Computed properties of CdScAu2Si2 (P-6m2)

CdScAu2Si2 was built from MgScAu2Si2 (P-6m2; itself a constructed crystal) by replacing Mg by Cd.

How was it computed?
Structure relaxed by r2SCAN in our DFT code. Relaxed separately: the hybrid HSE06 (our DFT code) and PBEsol (our DFT code).

Computing times, on virtual CPUs of a shared AMD EPYC server
Method | k-points | One run
r2SCAN (our DFT code) | 10×10×5 | 41 s on 1 CPU
PBEsol (our DFT code) | 10×10×5 | 25 s on 1 CPU
SCAN (GPAW) | 10×10×5 | not given
OFR2 (VASP) | 10×10×5 | not given
HSE06 (our DFT code) | 8×8×4 | 46 s on 4 CPUs
RPA@r2SCAN (VASP) | n/a | not given
One run is the wall time to compute the 6-atom cell from scratch, at fixed geometry with those k-points, plus any analysis of its bands, orbitals and charges, which differs between methods. The RPA's time for a cell covers about twenty starts of its program, on the primitive cell and several k-meshes, which count as one run.

HSE06 tends to make a metal's bands too wide and its moments too large, so a GGA is often nearer to measurement. The density of states is a broadened average over interpolated bands, and can be 20% or more from the value at the Fermi level itself.

Where are the atoms?
data_CdScAu2Si2
_symmetry_space_group_name_H-M 'P-6m2'
_symmetry_Int_Tables_number 187
_cell_length_a 4.21
_cell_length_b 4.21
_cell_length_c 7.063
_cell_angle_alpha 90
_cell_angle_beta 90
_cell_angle_gamma 120
loop_
_atom_site_label
_atom_site_fract_x
_atom_site_fract_y
_atom_site_fract_z
Cd1 0 0 0.5
Si1 0.6667 0.3333 0.1875
Sc1 0 0 0
Au1 0.3333 0.6667 0.2733

What is known of its stability?
At 0 K, r2SCAN finds no imaginary vibration at the zone centre. The RPA's numerical error is about 5 meV per atom in a crystal with a clear gap and 15 in one without, or at times three times that, so it doesn't resolve smaller differences. In RPA@r2SCAN (VASP), at the r2SCAN geometry, this crystal's formation energy from the elements is −0.352 eV/atom.

What does the calculation predict?
Property | r2SCAN | HSE06 | PBEsol
Formation energy (eV/atom) | −0.448 | −0.441 | −0.481
Volume per atom (Å³) | 18.07 | 18.05 | 17.59
Bulk modulus (GPa) | n/a | 106 | 117
Density of states at E_F (states/eV per atom) | 0.30 | 0.26 | 0.31
Shear modulus (GPa) | n/a | 49 | 52
Debye temperature from elasticity (K) | n/a | 290 | 299

It has no band gap in r2SCAN, and the states at the Fermi level are mainly Si p and Sc d. It has none in HSE06 either.